Relaxed structures: Pm-3m Ni3Si(100) on Fm-3m CaO(100)

1 cell of Ni3Si(100) on 1 of CaO(100), with [001] along [011]; the film is strained by −2.0% and −2.0% in the plane and +1.9% along its normal. The learned potential PET-MAD placed the film on the substrate, for up to three pairs of terminations. DFT then relaxed up to 6 Å on each side of the interface, with the rest of the substrate held and the rest of the film rigid, and the same atoms of each slab alone.

The interface (8 Ca, 12 Ni, 8 O and 4 Si atoms), relaxed in r2SCAN+rVV10:
32
Lattice="3.3892 0 0 0 3.3892 0 0 0 44.8" pbc="T T F"
Ca 1.695 1.692 6.681
O 3.389 3.386 6.712
Ca 0.001 3.388 9.047
O 1.694 1.694 9.057
O 0 0 11.439
Ca 1.695 1.695 11.439
Ca 0 0 13.835
O 1.695 1.695 13.835
O 0 0 16.232
Ca 1.695 1.695 16.232
Ca 0 0 18.628
O 1.695 1.695 18.628
O 3.388 0.001 21.005
Ca 1.694 1.695 21.013
Ca 3.388 0.002 23.367
O 1.693 1.697 23.393
Ni 1.692 1.698 25.623
Si 3.385 0.004 26.163
Ni 1.691 0.004 27.657
Ni 3.385 1.698 27.657
Ni 1.69 1.699 29.407
Si 3.385 0.004 29.513
Ni 1.69 0.004 31.2
Ni 3.385 1.699 31.2
Si 3.385 0.004 32.962
Ni 1.69 1.699 32.962
Ni 1.689 0.005 34.71
Ni 3.384 1.699 34.71
Si 3.386 0.006 36.492
Ni 1.689 1.7 36.453
Ni 1.689 0.006 38.139
Ni 3.383 1.699 38.139

The strained slab of Pm-3m Ni3Si(100) alone (12 Ni and 4 Si atoms), relaxed in r2SCAN+rVV10:
16
Lattice="3.3892 0 0 0 3.3892 0 0 0 25.6" pbc="T T F"
Ni 1.687 1.702 6.617
Si 3.381 0.007 6.819
Ni 1.687 0.007 8.441
Ni 3.381 1.702 8.441
Ni 1.687 1.702 10.201
Si 3.381 0.007 10.261
Ni 1.687 0.007 11.983
Ni 3.381 1.702 11.983
Si 3.381 0.007 13.746
Ni 1.687 1.702 13.746
Ni 1.686 0.008 15.494
Ni 3.381 1.702 15.494
Ni 1.686 1.703 17.237
Si 3.382 0.009 17.275
Ni 1.686 0.009 18.923
Ni 3.38 1.703 18.923

The interface (8 Ca, 12 Ni, 8 O and 4 Si atoms), relaxed in r2SCAN+rVV10:
32
Lattice="3.3892 0 0 0 3.3892 0 0 0 44.8" pbc="T T F"
Ca 1.695 1.692 6.736
O 3.389 3.386 6.767
O 1.694 1.694 9.112
Ca 0.001 3.388 9.102
O 0 0 11.494
Ca 1.695 1.695 11.494
Ca 0 0 13.89
O 1.695 1.695 13.89
O 0 0 16.287
Ca 1.695 1.695 16.287
Ca 0 0 18.683
O 1.695 1.695 18.683
O 0.001 0 21.059
Ca 1.695 1.695 21.065
Ca 0.001 0.001 23.423
O 1.696 1.695 23.435
Ni 1.697 1.696 25.532
Ni 0.003 0.001 26.011
Si 0.004 1.696 27.532
Ni 1.698 0.002 27.557
Ni 0.004 0.002 29.309
Ni 1.698 1.696 29.306
Ni 1.698 0.002 31.073
Si 0.004 1.696 31.073
Ni 0.004 0.002 32.835
Ni 1.698 1.696 32.835
Ni 1.698 0.002 34.587
Si 0.006 1.697 34.578
Ni 0.005 0.002 36.348
Ni 1.699 1.697 36.349
Si 0.007 1.696 37.997
Ni 1.7 0.002 38.14

The strained slab of Pm-3m Ni3Si(100) alone (12 Ni and 4 Si atoms), relaxed in r2SCAN+rVV10:
16
Lattice="3.3892 0 0 0 3.3892 0 0 0 25.6" pbc="T T F"
Ni 0.006 0.003 6.643
Ni 1.701 1.698 6.643
Ni 1.701 0.003 8.349
Si 0.007 1.698 8.307
Ni 0.006 0.003 10.095
Ni 1.701 1.697 10.095
Ni 1.701 0.002 11.855
Si 0.007 1.697 11.855
Ni 0.007 0.002 13.617
Ni 1.701 1.697 13.617
Ni 1.701 0.003 15.369
Si 0.009 1.697 15.36
Ni 0.008 0.003 17.131
Ni 1.702 1.698 17.132
Si 0.01 1.697 18.78
Ni 1.703 0.002 18.922
